Relaxed surfaces of Rh (Fm-3m)

Miller indices refer to the conventional cell with roughly a = 3.8 Å. A slab's termination, or an adsorbate's site, needn't be the most stable one. Unless it was free, the lattice is the bulk crystal's, which may come from another functional.

A (111) slab with CO added as an adsorbate (CORh16), relaxed in RPBE with the first 8 atoms held:
18
Lattice="5.4492 0 0 -2.7246 4.7191 0 0 0 21.0138" pbc="T T F"
Rh 0 0 5.977
Rh 2.725 0 5.977
Rh -1.362 2.36 5.977
Rh 1.362 2.36 5.977
Rh 0 1.573 8.165
Rh 2.725 1.573 8.165
Rh -1.362 3.933 8.165
Rh 1.362 3.933 8.165
Rh 0 3.146 10.346
Rh 1.362 0.786 10.371
Rh 4.088 0.786 10.371
Rh 2.725 3.147 10.371
Rh -1.359 2.362 12.539
Rh 1.36 2.362 12.539
Rh 0.001 4.716 12.539
Rh 0.001 0 12.769
C 0.005 0.003 14.605
O 0.009 0.005 15.766

A (111) slab with CO added as an adsorbate (CORh16), relaxed in RPBE with the first 8 atoms held:
18
Lattice="5.4492 0 0 -2.7246 4.7191 0 0 0 21.0138" pbc="T T F"
Rh 0 0 5.977
Rh 2.725 0 5.977
Rh -1.362 2.36 5.977
Rh 1.362 2.36 5.977
Rh 0 1.573 8.165
Rh 2.725 1.573 8.165
Rh -1.362 3.933 8.165
Rh 1.362 3.933 8.165
Rh 4.086 0.797 10.347
Rh -0.011 3.14 10.346
Rh 2.733 3.14 10.347
Rh 1.361 0.786 10.362
Rh 4.085 2.359 12.51
Rh 1.36 2.38 12.625
Rh 0.016 4.708 12.625
Rh 2.704 4.708 12.625
C 1.362 0.787 13.993
O 1.36 0.786 15.184

A (111) slab with CO added as an adsorbate (CORh16), relaxed in RPBE with the first 8 atoms held:
18
Lattice="5.4492 0 0 -2.7246 4.7191 0 0 0 21.0138" pbc="T T F"
Rh 0 0 5.977
Rh 2.725 0 5.977
Rh -1.362 2.36 5.977
Rh 1.362 2.36 5.977
Rh 0 1.573 8.165
Rh 2.725 1.573 8.165
Rh -1.362 3.933 8.165
Rh 1.362 3.933 8.165
Rh 2.724 3.142 10.334
Rh 1.364 0.782 10.353
Rh 4.084 0.782 10.353
Rh -0.001 3.145 10.353
Rh -0.001 4.714 12.539
Rh 1.368 2.359 12.614
Rh 4.076 2.359 12.612
Rh 2.723 4.704 12.613
C 0.003 1.566 14.015
O -0.004 1.565 15.203
